Relaxed point defects in La2Mo2O9 (P1)

Each is one defect in a periodic cell, named by the atoms that it adds and removes. Nearby atoms may have rearranged, and its site needn't be the most stable one. Unless it was free, the lattice is the bulk crystal's, which may come from another functional.

Mo in place of one La atom (La7Mo9O36, atomic moments summing to 2.8 μB), loosely relaxed in r2SCAN:
52
Lattice="-0.2969 -7.0054 -7.063 6.8238 -7.2536 0.1261 -7.2722 -7.1497 0.3874" pbc="T T T"
La -0.78 -14.2 -6.771
Mo 3.055 -15.57 -6.59
Mo -4.09 -15.76 -6.513
O -2.179 -7.946 -5.858
O 2.105 -9.506 -5.816
O 2.968 -12.453 -5.691
O -4.068 -12.382 -5.578
O 5.624 -11.913 -5.55
O -1.403 -12.101 -5.365
O -2.718 -15.432 -5.308
O 2.187 -15.724 -5.004
O 0.712 -6.294 -4.877
La 0.782 -11.245 -4.656
O 0.499 -13.734 -4.64
Mo 4.187 -12.108 -4.439
Mo -2.891 -11.994 -4.337
Mo -6.75 -11.389 -4.213
O -0.122 -8.941 -4.21
O -0.061 -16.604 -4.128
O 3.369 -10.724 -3.662
O -3.627 -10.513 -3.7
Mo 0.832 -15.11 -3.553
Mo 0.763 -7.552 -3.596
O -2.643 -6.204 -3.441
O 5.872 -11.203 -3.161
La 4.729 -8.659 -3.207
O -3.045 -13.278 -3.115
O 2.366 -7.98 -3.081
O -1.199 -11.049 -2.97
La -2.373 -8.744 -2.715
O 1.367 -4.584 -2.693
O -4.61 -7.74 -2.586
O 1.183 -11.739 -2.364
O -0.431 -14.707 -2.276
O -0.195 -7.083 -2.197
Mo -0.082 -4.131 -1.461
Mo -0.315 -11.302 -1.289
La 3.174 -5.524 -1.23
O 4.375 -7.678 -1.075
La -3.962 -5.503 -0.987
O -1.53 -5.004 -0.952
O -0.215 -2.445 -1.044
O -1.704 -12.365 -0.777
O -0.456 -9.604 -0.792
O -3.534 -10.028 -0.692
O -2.581 -7.547 -0.701
O 3.289 -10.163 -0.232
O 1.99 -7.475 -0.188
O 0.967 -4.869 -0.149
O 0.678 -12.153 0.05
O -5.046 -7.511 0.103
La -0.684 -14.343 0.304

Mo in place of one La atom (La7Mo9O36, charge +3), loosely relaxed in r2SCAN:
52
Lattice="-0.2969 -7.0054 -7.063 6.8238 -7.2536 0.1261 -7.2722 -7.1497 0.3874" pbc="T T T"
Mo 2.824 -15.693 -6.622
Mo -4.458 -15.764 -6.333
O -2.932 -15.159 -5.696
O 3.036 -12.505 -5.662
O 1.611 -16.374 -5.499
O 5.701 -12.358 -5.504
O 1.479 -8.996 -5.536
O -1.463 -12.61 -5.382
O -2.775 -8.054 -5.369
O -3.952 -11.719 -5.25
O 1.13 -6.445 -4.925
O 0.696 -13.741 -4.732
La 0.985 -11.272 -4.734
La -6.301 -11.126 -4.609
Mo 4.282 -12.165 -4.422
Mo -2.548 -12.023 -4.166
O 3.424 -10.632 -3.991
O -0.577 -16.167 -3.943
O -0.728 -8.571 -3.879
Mo 0.852 -7.605 -3.626
Mo 0.598 -14.923 -3.457
O -2.946 -10.146 -3.407
Mo -2.63 -8.409 -3.376
O -2.81 -6.222 -3.363
O -0.908 -11.392 -3.196
O -3.084 -13.275 -3.074
O 5.755 -11.28 -3.121
O -4.581 -8.185 -3.085
O 2.293 -8.372 -3.023
La 4.671 -8.943 -2.754
O 1.405 -11.766 -2.334
O 0.357 -6.636 -2.261
O -5.788 -11.392 -2.235
O -0.226 -14.266 -2.057
O -2.262 -8.074 -1.718
Mo -0.047 -4.18 -1.568
Mo -0.172 -11.375 -1.342
La 3.165 -5.467 -1.126
O -0.33 -2.488 -1.137
O -1.459 -5.251 -0.953
O -0.214 -9.701 -0.896
La -3.815 -5.276 -0.893
O -1.65 -12.232 -0.791
O 3.427 -10.059 -0.66
O 4.477 -7.626 -0.748
O -4.882 -7.472 -0.283
O 1.975 -7.48 -0.248
O -3.877 -10.227 -0.145
O 0.931 -4.843 -0.117
La -0.424 -7.287 0.048
La 6.652 -7.18 0.035
O 0.77 -12.145 0.126

Mo in place of one La atom (La7Mo9O36, charge +2, atomic moments summing to 0.9 μB), loosely relaxed in r2SCAN:
52
Lattice="-0.2969 -7.0054 -7.063 6.8238 -7.2536 0.1261 -7.2722 -7.1497 0.3874" pbc="T T T"
Mo 2.842 -15.692 -6.631
Mo -4.431 -15.772 -6.369
O -2.908 -15.128 -5.743
O 3.011 -12.473 -5.664
O 1.559 -9.027 -5.556
O 1.659 -16.437 -5.533
O 5.679 -12.308 -5.499
O -1.376 -12.408 -5.357
O -4 -11.934 -5.404
O -2.759 -8.032 -5.392
O 1.049 -6.466 -4.952
O 0.702 -13.745 -4.725
La 0.913 -11.259 -4.686
La -6.292 -11.138 -4.637
Mo 4.254 -12.155 -4.427
Mo -2.639 -11.936 -4.221
O -0.575 -16.176 -3.966
O 3.427 -10.628 -3.95
O -0.637 -8.667 -3.909
O -3.063 -10.219 -3.613
Mo 0.831 -7.619 -3.624
Mo 0.587 -14.928 -3.446
Mo -2.642 -8.384 -3.363
O -2.811 -6.224 -3.369
O -3.086 -13.184 -3.063
O -0.916 -11.357 -3.088
O 5.764 -11.276 -3.114
O -4.625 -8.239 -3.068
O 2.312 -8.342 -3.036
La 4.673 -8.93 -2.743
O 1.412 -11.737 -2.312
O -5.786 -11.419 -2.253
O 0.327 -6.651 -2.26
O -0.26 -14.279 -2.051
O -2.236 -8.097 -1.722
Mo -0.046 -4.176 -1.58
Mo -0.198 -11.345 -1.341
La 3.173 -5.472 -1.142
O -0.302 -2.481 -1.142
La -3.841 -5.274 -0.902
O -1.456 -5.245 -0.946
O -0.203 -9.683 -0.824
O 4.483 -7.619 -0.772
O -1.649 -12.229 -0.722
O 3.478 -10.054 -0.675
O -4.898 -7.493 -0.297
O -3.839 -10.22 -0.202
O 1.983 -7.479 -0.229
O 0.943 -4.841 -0.136
O 0.765 -12.181 0.133
La -0.416 -7.232 0.076
La -0.619 -14.285 0.433

Mo in place of one La atom (La7Mo9O36, charge +3), loosely relaxed in HSE06:
52
Lattice="-0.2969 -7.0054 -7.063 6.8238 -7.2536 0.1261 -7.2722 -7.1497 0.3874" pbc="T T T"
Mo 2.827 -15.698 -6.621
Mo -4.461 -15.774 -6.36
O -2.945 -15.196 -5.735
O 3.035 -12.485 -5.649
O 1.508 -9.024 -5.563
O 1.646 -16.418 -5.545
O 5.686 -12.335 -5.488
O -1.49 -12.621 -5.365
O -2.777 -8.061 -5.387
O -3.95 -11.709 -5.196
O 1.087 -6.453 -4.92
O 0.66 -13.751 -4.71
La 0.988 -11.272 -4.723
La -6.307 -11.135 -4.593
Mo 4.271 -12.155 -4.419
Mo -2.54 -12.015 -4.149
O 3.433 -10.642 -3.964
O -0.532 -16.177 -3.917
O -0.724 -8.561 -3.909
Mo 0.843 -7.614 -3.636
Mo 0.601 -14.917 -3.438
O -2.927 -10.121 -3.415
Mo -2.623 -8.416 -3.38
O -2.811 -6.207 -3.385
O -0.908 -11.384 -3.194
O -3.071 -13.252 -3.069
O 5.752 -11.278 -3.1
O 2.281 -8.371 -3.062
O -4.568 -8.163 -3.133
La 4.661 -8.957 -2.726
O 1.389 -11.747 -2.321
O 0.363 -6.674 -2.271
O -5.815 -11.42 -2.219
O -0.21 -14.282 -2.042
O -2.239 -8.076 -1.759
Mo -0.059 -4.189 -1.566
Mo -0.175 -11.364 -1.335
La 3.16 -5.469 -1.103
O -0.327 -2.52 -1.126
O -1.458 -5.256 -0.953
O -0.224 -9.715 -0.889
La -3.832 -5.25 -0.887
O -1.639 -12.217 -0.795
O 4.488 -7.615 -0.761
O 3.455 -10.044 -0.662
O -4.867 -7.465 -0.276
O -3.887 -10.211 -0.19
O 1.994 -7.479 -0.215
O 0.913 -4.863 -0.12
La -0.416 -7.255 0.041
O 0.761 -12.13 0.127
La -0.634 -14.293 0.42

Mo in place of one La atom (La7Mo9O36, charge +2, atomic moments summing to 0.9 μB), loosely relaxed in HSE06:
52
Lattice="-0.2969 -7.0054 -7.063 6.8238 -7.2536 0.1261 -7.2722 -7.1497 0.3874" pbc="T T T"
Mo 2.851 -15.698 -6.633
Mo -4.417 -15.774 -6.4
O -2.902 -15.14 -5.784
O 1.7 -16.479 -5.566
O 3.006 -12.454 -5.644
O 1.603 -9.061 -5.582
O 5.661 -12.294 -5.476
O -3.992 -11.921 -5.375
O -2.741 -8.033 -5.436
O -1.381 -12.376 -5.335
O 0.998 -6.484 -4.941
O 0.665 -13.753 -4.695
La 0.901 -11.248 -4.668
La -6.297 -11.163 -4.624
Mo 4.24 -12.139 -4.42
Mo -2.636 -11.911 -4.214
O -0.527 -16.195 -3.952
O 3.436 -10.63 -3.931
O -0.619 -8.687 -3.921
O -3.049 -10.196 -3.626
Mo 0.823 -7.634 -3.621
Mo 0.586 -14.934 -3.429
Mo -2.642 -8.372 -3.395
O -2.821 -6.204 -3.387
O -3.084 -13.136 -3.067
O -0.917 -11.346 -3.071
O 5.754 -11.28 -3.086
O 2.313 -8.329 -3.07
O -4.614 -8.216 -3.11
La 4.67 -8.944 -2.721
O 1.452 -4.296 -2.624
O 1.394 -11.728 -2.291
O 0.326 -6.699 -2.253
O -0.255 -14.308 -2.047
O -2.226 -8.105 -1.783
Mo -0.06 -4.19 -1.573
Mo -0.215 -11.341 -1.335
La 3.171 -5.462 -1.122
O -0.309 -2.521 -1.124
La -3.856 -5.25 -0.883
O -1.459 -5.258 -0.944
O -0.218 -9.706 -0.812
O 4.483 -7.602 -0.798
O -1.642 -12.226 -0.715
O 3.501 -10.038 -0.683
O -4.877 -7.486 -0.302
O -3.827 -10.201 -0.241
O 1.998 -7.479 -0.192
O 0.928 -4.865 -0.137
O 0.752 -12.182 0.135
La -0.408 -7.196 0.085
La -0.631 -14.257 0.424

Mo in place of one La atom (La7Mo9O36, charge +1), loosely relaxed in HSE06:
52
Lattice="-0.2969 -7.0054 -7.063 6.8238 -7.2536 0.1261 -7.2722 -7.1497 0.3874" pbc="T T T"
Mo 2.874 -15.736 -6.606
Mo -4.394 -15.802 -6.407
O -2.882 -15.17 -5.766
O 1.737 -16.567 -5.57
O 2.98 -12.44 -5.608
O 1.66 -9.105 -5.579
O 5.65 -12.256 -5.464
O -4.042 -12.029 -5.384
O -2.715 -8.08 -5.439
O -1.395 -12.313 -5.33
O 0.919 -6.516 -4.918
O 0.619 -13.753 -4.681
La 0.87 -11.262 -4.633
La -6.291 -11.181 -4.593
Mo 4.235 -12.124 -4.392
Mo -2.69 -11.915 -4.203
O -0.51 -16.215 -3.948
O -0.521 -8.792 -3.872
O 3.435 -10.634 -3.849
O -3.066 -10.261 -3.628
Mo 0.813 -7.653 -3.57
Mo 0.565 -14.923 -3.39
O -2.768 -6.189 -3.372
Mo -2.646 -8.351 -3.326
O 5.783 -11.274 -3.061
O 2.349 -8.292 -3.061
O -4.63 -8.171 -3.119
O -3.09 -13.133 -3.013
O -0.92 -11.385 -3.012
La 4.688 -8.932 -2.7
O 1.463 -4.324 -2.594
O 1.389 -11.782 -2.264
O 0.324 -6.722 -2.188
O -0.301 -14.349 -1.99
O -2.26 -8.11 -1.696
Mo -0.057 -4.199 -1.548
Mo -0.229 -11.369 -1.304
La 3.162 -5.496 -1.094
O -0.292 -2.532 -1.082
La -3.86 -5.269 -0.856
O -1.459 -5.255 -0.927
O -0.202 -9.732 -0.778
O 4.482 -7.611 -0.784
O -1.655 -12.235 -0.657
O 3.537 -10.059 -0.686
O -3.812 -10.228 -0.254
O -4.885 -7.508 -0.277
O 2.004 -7.511 -0.135
O 0.929 -4.884 -0.11
La -0.412 -7.192 0.127
La 6.628 -7.118 0.084
O 0.747 -12.222 0.163

Mo in place of one O atom (La8Mo9O35), loosely relaxed in r2SCAN:
52
Lattice="-0.2969 -7.0054 -7.063 6.8238 -7.2536 0.1261 -7.2722 -7.1497 0.3874" pbc="T T T"
La 6.058 -14.43 -6.782
Mo -4.015 -15.851 -6.656
Mo 2.742 -15.743 -6.706
O -5.381 -14.578 -6.54
O 2.334 -9.898 -6.096
O 1.483 -16.43 -5.66
O 3.357 -12.583 -5.728
O -4.104 -12.336 -5.731
O -2.763 -8.286 -5.631
O -2.788 -15.383 -5.341
O -1.453 -12.229 -5.338
O 5.976 -12.586 -5.212
La 0.768 -11.087 -4.669
O -0.248 -8.379 -4.655
O 0.651 -13.574 -4.587
Mo -4.399 -13.951 -4.542
La -6.168 -11.052 -4.51
Mo 4.375 -12.276 -4.317
Mo -2.847 -12.022 -4.214
O -0.465 -16.091 -3.792
O -3.781 -10.531 -3.829
Mo 0.935 -7.338 -3.665
O 3.386 -10.934 -3.647
O 2.412 -8.471 -3.575
O -2.7 -6.327 -3.3
Mo 0.517 -14.724 -3.233
O 5.842 -11.191 -3.118
O -3.056 -13.477 -2.973
O -1.323 -11.044 -3.046
La -2.411 -8.805 -2.883
La 4.611 -8.932 -2.813
O -4.745 -7.975 -2.767
O 1.067 -11.807 -2.387
O 0.355 -6.432 -2.204
O -5.768 -11.199 -2.082
O -0.38 -14.187 -1.823
Mo -0.07 -4.093 -1.517
Mo -0.325 -11.258 -1.232
La -3.882 -5.362 -1.061
La 3.137 -5.407 -1.12
O -0.46 -9.49 -1.035
O -0.378 -2.415 -1.025
O -3.408 -10.022 -0.936
O 4.351 -7.626 -0.889
O -1.527 -5.072 -0.938
O 3.315 -10.083 -0.816
O -2.679 -7.555 -0.784
O -1.71 -12.162 -0.573
O 1.937 -7.379 -0.207
O 0.887 -4.8 -0.045
O 0.755 -11.781 0.138
La -0.458 -7.023 0.17

Mo in place of one O atom (La8Mo9O35, charge -2, atomic moments summing to 1.8 μB), loosely relaxed in r2SCAN:
52
Lattice="-0.2969 -7.0054 -7.063 6.8238 -7.2536 0.1261 -7.2722 -7.1497 0.3874" pbc="T T T"
La -0.743 -7.313 -6.901
Mo -3.993 -15.82 -6.663
Mo 2.729 -15.726 -6.709
O -5.352 -14.525 -6.597
O 2.302 -9.804 -6.079
O 1.456 -16.381 -5.662
O 3.428 -12.467 -5.749
O -4.095 -12.35 -5.716
O -2.78 -8.29 -5.62
O -2.755 -15.39 -5.368
O -1.43 -12.216 -5.346
O 6.017 -12.73 -5.194
La 0.81 -11.096 -4.686
O 0.691 -13.588 -4.593
La -6.136 -11.093 -4.558
O -0.264 -8.474 -4.614
Mo -4.446 -13.954 -4.5
Mo 4.433 -12.255 -4.277
Mo -2.821 -12.023 -4.167
O -3.791 -10.472 -3.883
O -0.442 -16.084 -3.812
O 3.329 -10.956 -3.623
Mo 0.92 -7.367 -3.639
O 2.402 -8.469 -3.494
O 5.794 -11.129 -3.298
O -2.716 -6.338 -3.317
Mo 0.521 -14.722 -3.228
O -1.355 -11.073 -3.006
O -3.093 -13.487 -2.942
La -2.408 -8.825 -2.912
La 4.642 -8.983 -2.774
O -4.754 -7.973 -2.717
O 1.056 -11.861 -2.372
O 0.299 -6.383 -2.201
O -5.752 -11.233 -2.127
O -0.424 -14.191 -1.849
Mo -0.051 -4.17 -1.567
Mo -0.339 -11.245 -1.232
O -0.436 -9.452 -1.091
La 3.148 -5.395 -1.08
O -0.436 -2.377 -1.108
La -3.917 -5.384 -1.026
O -1.571 -5.047 -0.975
O -3.383 -10.039 -0.904
O 4.334 -7.626 -0.863
O 3.279 -10.078 -0.8
O -2.67 -7.555 -0.805
O -1.685 -12.185 -0.537
O 1.926 -7.359 -0.219
O 0.933 -4.776 0.027
O 0.782 -11.728 0.158
La -0.46 -6.956 0.164

Mo in place of one O atom (La8Mo9O35, charge -1, atomic moments summing to 0.9 μB), loosely relaxed in r2SCAN:
52
Lattice="-0.2969 -7.0054 -7.063 6.8238 -7.2536 0.1261 -7.2722 -7.1497 0.3874" pbc="T T T"
Mo 2.91 -15.579 -6.609
Mo -4.173 -15.44 -6.481
O 3.313 -12.327 -5.7
O -4.02 -12.237 -5.668
O 1.601 -16.379 -5.646
O 2.006 -9.019 -5.63
O -2.773 -8.076 -5.405
O -2.84 -14.826 -5.295
O 5.889 -12.376 -5.269
O -1.167 -12.533 -5
O 1.183 -6.573 -4.896
La 1.298 -11.267 -4.796
O 1.042 -13.801 -4.674
La -6.044 -11.162 -4.721
Mo -2.969 -12.874 -4.356
Mo 4.419 -12.085 -4.279
O -0.385 -9.183 -4.319
O -0.608 -16.206 -4.129
Mo -1.58 -10.861 -3.85
O 3.485 -10.578 -3.897
Mo 0.807 -7.876 -3.747
Mo 0.594 -15.04 -3.511
O -3.443 -11.226 -3.306
O 3.852 -13.306 -3.123
O 5.719 -11.181 -2.991
O -4.841 -8.605 -2.958
O -3.295 -13.819 -2.85
O 2.12 -8.572 -2.865
La 4.682 -8.868 -2.682
La -2.427 -8.406 -2.623
O 1.371 -4.507 -2.625
O 1.233 -11.644 -2.461
O -0.212 -7.062 -2.501
O -0.325 -14.309 -2.198
Mo -0.48 -11.101 -1.78
Mo 0.007 -4.052 -1.483
La 3.294 -5.341 -1.262
O -0.174 -2.321 -1.166
O -0.609 -9.378 -1.113
La -3.966 -5.13 -0.969
O -1.668 -12.206 -0.858
O -1.315 -5.053 -0.775
O 4.508 -7.521 -0.735
O -2.648 -7.31 -0.693
O 3.583 -9.977 -0.647
O -3.522 -9.85 -0.4
O -5.097 -7.41 -0.233
O 2.033 -7.31 -0.235
O 1.119 -4.644 -0.087
O 0.799 -12.056 0.24
La -0.361 -7.174 0.158
La -0.561 -14.004 0.33

Mo in place of one O atom (La8Mo9O35, charge +1, atomic moments summing to 0.9 μB), loosely relaxed in r2SCAN:
52
Lattice="-0.2969 -7.0054 -7.063 6.8238 -7.2536 0.1261 -7.2722 -7.1497 0.3874" pbc="T T T"
La 5.946 -14.333 -6.858
La -0.712 -14.106 -6.781
Mo -4.071 -15.863 -6.435
O -5.496 -14.622 -6.267
O 1.374 -16.413 -5.939
O 2.472 -10.009 -5.876
O 4.197 -12.577 -5.809
O -4.106 -12.233 -5.759
O 4.011 -15.563 -5.666
O -1.401 -12.067 -5.424
O -2.791 -15.363 -4.991
O -0.178 -8.66 -4.782
O -0.253 -5.939 -4.848
Mo -4.21 -13.898 -4.698
La -6.095 -10.98 -4.663
O 0.675 -13.533 -4.6
La 0.693 -11.046 -4.588
Mo -2.774 -11.9 -4.233
Mo 4.524 -12.238 -4.114
Mo 0.636 -7.325 -3.877
O -3.848 -10.433 -3.849
O -0.101 -16.057 -3.704
O 2.287 -8.147 -3.668
O 3.192 -11.203 -3.604
O 5.801 -11.022 -3.478
O -2.558 -6.405 -3.26
Mo 0.564 -14.543 -3.123
O -3.131 -13.291 -2.983
O -1.34 -10.993 -2.98
La 4.582 -8.823 -2.938
La -2.474 -8.794 -2.619
O 1.298 -4.619 -2.642
O -4.724 -7.523 -2.422
O 1.008 -11.924 -2.343
O -0.062 -7.256 -2.249
O -0.65 -14.134 -1.923
Mo -0.004 -4.045 -1.485
O -0.358 -2.313 -1.26
Mo -0.366 -11.322 -1.191
O -1.439 -5.052 -1.151
La -3.893 -5.378 -1.074
La 3.175 -5.331 -1.128
O 3.299 -10.026 -1.007
O 4.271 -7.574 -1.016
O -3.666 -9.92 -0.921
O -0.51 -9.609 -0.81
O -1.788 -12.186 -0.617
O -2.63 -7.547 -0.505
O 1.94 -7.209 -0.206
O 0.948 -4.6 -0.048
O 0.656 -12.027 0.183
Mo 3.01 -8.695 0.197

Mo in place of one O atom (La8Mo9O35, charge +2), loosely relaxed in r2SCAN:
52
Lattice="-0.2969 -7.0054 -7.063 6.8238 -7.2536 0.1261 -7.2722 -7.1497 0.3874" pbc="T T T"
Mo 2.862 -15.675 -6.632
Mo -4.184 -15.44 -6.647
O 3.17 -12.267 -5.776
O -4.117 -11.903 -5.66
O 2.014 -9.009 -5.738
O -2.641 -8.146 -5.562
O 1.615 -16.381 -5.544
O -2.952 -14.646 -5.44
O 5.784 -12.281 -5.389
La 1.106 -11.081 -4.952
O -1.03 -12.465 -4.856
O 1.052 -6.495 -4.943
O 1.193 -13.767 -4.587
Mo -2.897 -12.75 -4.648
La -6.16 -11.1 -4.545
Mo 4.282 -12.153 -4.386
O -0.243 -9.06 -4.167
O -0.67 -16.048 -4.134
O 3.323 -10.79 -3.657
Mo 0.827 -7.704 -3.662
Mo 0.661 -15.022 -3.514
O -2.665 -11.114 -3.386
O 3.927 -13.494 -3.3
O 5.762 -11.203 -3.052
O -4.894 -8.791 -2.994
O -2.931 -13.587 -2.897
La -2.457 -8.776 -2.907
O 2.316 -8.212 -2.926
Mo -1.235 -12.467 -2.759
La 4.623 -8.87 -2.772
O 0.662 -11.48 -2.561
O 1.44 -4.43 -2.629
O -0.115 -6.934 -2.388
O -0.167 -14.181 -2.112
Mo -0.061 -4.058 -1.567
La 3.185 -5.453 -1.227
O -0.191 -2.35 -1.159
La -3.805 -5.287 -1.098
Mo -0.25 -11.022 -0.977
O -0.657 -9.303 -0.922
O -2.687 -7.395 -0.928
O 4.501 -7.582 -0.832
O -1.436 -4.987 -0.774
O -1.685 -12.229 -0.714
O 3.407 -10.021 -0.732
O -3.553 -9.904 -0.51
O 2.016 -7.381 -0.201
O -5.143 -7.325 -0.247
O 0.992 -4.791 -0.159
La 6.577 -7.219 0.129
La -0.44 -7.059 0.139
O 0.814 -11.929 0.167

Mo in place of one O atom (La8Mo9O35, charge +4), loosely relaxed in r2SCAN:
52
Lattice="-0.2969 -7.0054 -7.063 6.8238 -7.2536 0.1261 -7.2722 -7.1497 0.3874" pbc="T T T"
La 6.185 -14.37 -6.817
Mo 2.864 -15.66 -6.637
O 3.222 -12.242 -5.743
O 2.205 -8.965 -5.694
O -3.958 -11.775 -5.614
O 1.596 -16.273 -5.5
O -2.637 -8.145 -5.548
O -2.986 -14.552 -5.408
O 5.837 -12.412 -5.321
La 1.171 -11.039 -4.954
O -1.142 -12.522 -4.874
O 1.094 -13.712 -4.698
Mo -2.989 -12.892 -4.622
O -5.929 -13.584 -4.466
La -6.173 -11.087 -4.518
Mo 4.321 -12.187 -4.337
O -0.197 -8.958 -4.338
O -0.673 -16.106 -4.202
Mo 0.915 -7.693 -3.667
Mo 0.655 -15.034 -3.646
O 3.335 -10.855 -3.569
O -2.908 -6.256 -3.37
O 5.78 -11.201 -3.065
O -2.67 -11.117 -3.086
O -4.87 -8.687 -3.024
La -2.427 -8.706 -2.978
O -3.041 -13.598 -2.854
O 2.291 -8.369 -2.871
Mo -1.325 -12.452 -2.788
La 4.649 -8.897 -2.78
O 0.577 -11.53 -2.607
O 1.444 -4.413 -2.599
O -0.099 -6.978 -2.412
O -0.302 -14.184 -2.319
Mo -0.055 -4.062 -1.559
La 3.179 -5.404 -1.173
La -3.764 -5.221 -1.121
O -0.226 -2.361 -1.142
Mo -0.233 -11.007 -0.995
O -0.714 -9.328 -0.945
O 4.494 -7.597 -0.811
O -2.705 -7.443 -0.811
O -1.417 -5.049 -0.814
O -1.607 -12.284 -0.746
O 3.397 -10.031 -0.691
O -3.756 -9.916 -0.627
O -5.275 -7.376 -0.321
O 2.032 -7.368 -0.241
O 0.988 -4.774 -0.122
La -0.324 -7.05 0.137
O 0.901 -11.755 0.157
Mo -3.981 -8.437 0.272

Mo in place of one O atom (La8Mo9O35, charge +3, atomic moments summing to 0.9 μB), loosely relaxed in r2SCAN:
52
Lattice="-0.2969 -7.0054 -7.063 6.8238 -7.2536 0.1261 -7.2722 -7.1497 0.3874" pbc="T T T"
La 6.253 -14.251 -6.908
Mo 2.855 -15.679 -6.63
O 3.175 -12.27 -5.757
O 2.141 -8.993 -5.725
O 1.575 -16.356 -5.562
O -4.055 -11.841 -5.636
O -2.663 -8.167 -5.542
O -2.962 -14.545 -5.442
O 5.789 -12.317 -5.372
La 1.128 -11.068 -4.95
O -1.071 -12.469 -4.879
O 1.114 -6.485 -4.933
O 1.141 -13.755 -4.624
Mo -2.918 -12.78 -4.616
La -6.174 -11.095 -4.53
Mo 4.288 -12.17 -4.366
O -0.688 -16.059 -4.158
O -0.216 -9.043 -4.208
Mo 0.844 -7.691 -3.655
Mo 0.643 -15.031 -3.552
O 3.32 -10.818 -3.622
O -2.9 -6.251 -3.4
O -2.713 -11.136 -3.296
O 5.767 -11.204 -3.051
O -4.898 -8.784 -3.033
O -2.951 -13.604 -2.883
La -2.458 -8.773 -2.935
O 2.314 -8.227 -2.908
Mo -1.254 -12.456 -2.763
La 4.622 -8.89 -2.763
O 0.651 -11.51 -2.567
O 1.44 -4.437 -2.618
O -0.117 -6.939 -2.387
O -0.211 -14.188 -2.169
Mo -0.056 -4.061 -1.56
La 3.178 -5.444 -1.206
O -0.192 -2.354 -1.151
La -3.771 -5.258 -1.104
Mo -0.227 -11.017 -0.979
O -0.659 -9.316 -0.926
O -2.669 -7.422 -0.884
O 4.503 -7.586 -0.815
O -1.422 -5.006 -0.774
O -1.66 -12.234 -0.727
O 3.404 -10.028 -0.726
O -3.619 -9.884 -0.589
O -5.179 -7.348 -0.298
O 2.025 -7.372 -0.214
O 1 -4.782 -0.14
La -0.374 -7.058 0.144
O 0.839 -11.89 0.172
Mo -3.908 -8.421 0.347

Mo in place of one O atom (La8Mo9O35), loosely relaxed in HSE06:
52
Lattice="-0.2969 -7.0054 -7.063 6.8238 -7.2536 0.1261 -7.2722 -7.1497 0.3874" pbc="T T T"
La 6.045 -14.41 -6.785
Mo 2.745 -15.748 -6.705
Mo -4.018 -15.859 -6.642
O -5.363 -14.601 -6.512
O 2.351 -9.907 -6.113
O 1.524 -16.472 -5.677
O 3.365 -12.578 -5.707
O -4.115 -12.333 -5.71
O -2.76 -8.287 -5.656
O -2.784 -15.391 -5.375
O -1.472 -12.226 -5.327
O 5.963 -12.567 -5.214
La 0.751 -11.098 -4.67
O 0.612 -13.579 -4.567
O -0.222 -8.37 -4.65
Mo -4.41 -13.942 -4.54
La -6.176 -11.06 -4.505
Mo 4.377 -12.269 -4.313
Mo -2.855 -12.006 -4.214
O -0.445 -16.097 -3.784
O -3.788 -10.54 -3.811
O 3.407 -10.927 -3.662
Mo 0.949 -7.342 -3.667
O 2.443 -8.449 -3.617
O -2.7 -6.309 -3.313
Mo 0.509 -14.728 -3.23
O 5.843 -11.191 -3.1
O -3.079 -13.46 -2.992
O -1.321 -11.03 -3.041
La -2.426 -8.802 -2.855
La 4.604 -8.936 -2.8
O -4.751 -7.951 -2.805
O 1.06 -11.793 -2.391
O 0.375 -6.468 -2.209
O -5.788 -11.218 -2.069
O -0.369 -14.218 -1.814
Mo -0.071 -4.086 -1.518
Mo -0.327 -11.266 -1.242
La 3.141 -5.406 -1.105
O -0.46 -9.522 -1.02
La -3.881 -5.355 -1.046
O -1.515 -5.068 -0.951
O -0.377 -2.435 -1.016
O -3.411 -9.993 -0.929
O 4.359 -7.62 -0.895
O 3.327 -10.06 -0.824
O -2.697 -7.538 -0.782
O -1.709 -12.161 -0.598
O 1.951 -7.387 -0.174
O 0.873 -4.806 -0.051
O 0.741 -11.81 0.116
La -0.469 -6.992 0.154

Mo in place of one O atom (La8Mo9O35, charge -2, atomic moments summing to 1.9 μB), loosely relaxed in HSE06:
52
Lattice="-0.2969 -7.0054 -7.063 6.8238 -7.2536 0.1261 -7.2722 -7.1497 0.3874" pbc="T T T"
La -0.76 -7.372 -6.873
Mo -4.006 -15.832 -6.653
Mo 2.724 -15.738 -6.709
O -5.344 -14.555 -6.552
O 2.332 -9.82 -6.072
O 1.484 -16.438 -5.691
O 3.466 -12.472 -5.743
O -4.121 -12.354 -5.71
O -2.793 -8.306 -5.634
O -2.751 -15.405 -5.408
O -1.444 -12.159 -5.365
O 6.033 -12.742 -5.193
La 0.732 -11.083 -4.705
O 0.64 -13.567 -4.564
O -0.256 -8.491 -4.624
Mo -4.446 -13.942 -4.483
La -6.118 -11.101 -4.547
Mo 4.46 -12.268 -4.29
Mo -2.83 -12.002 -4.167
O -3.807 -10.459 -3.866
O -0.407 -16.06 -3.793
O 3.39 -10.985 -3.606
Mo 0.919 -7.402 -3.618
O 2.434 -8.448 -3.508
O -2.679 -6.348 -3.353
O 5.838 -11.12 -3.319
Mo 0.506 -14.692 -3.206
O -3.125 -13.469 -2.959
O -1.319 -11.034 -3.01
La -2.436 -8.825 -2.898
La 4.646 -9.011 -2.756
O -4.757 -7.906 -2.738
O 1.05 -11.823 -2.376
O 0.301 -6.414 -2.184
O -5.751 -11.28 -2.131
O -0.418 -14.177 -1.823
Mo -0.041 -4.189 -1.599
Mo -0.329 -11.244 -1.237
La 3.142 -5.413 -1.06
O -0.432 -2.405 -1.125
O -0.45 -9.493 -1.037
La -3.901 -5.38 -1.019
O -1.569 -5.037 -1.015
O -3.426 -10.006 -0.918
O 4.335 -7.628 -0.854
O 3.28 -10.065 -0.808
O -2.695 -7.536 -0.804
O -1.706 -12.121 -0.575
O 1.932 -7.37 -0.167
O 0.928 -4.78 0.014
O 0.763 -11.749 0.125
La -0.483 -6.896 0.16
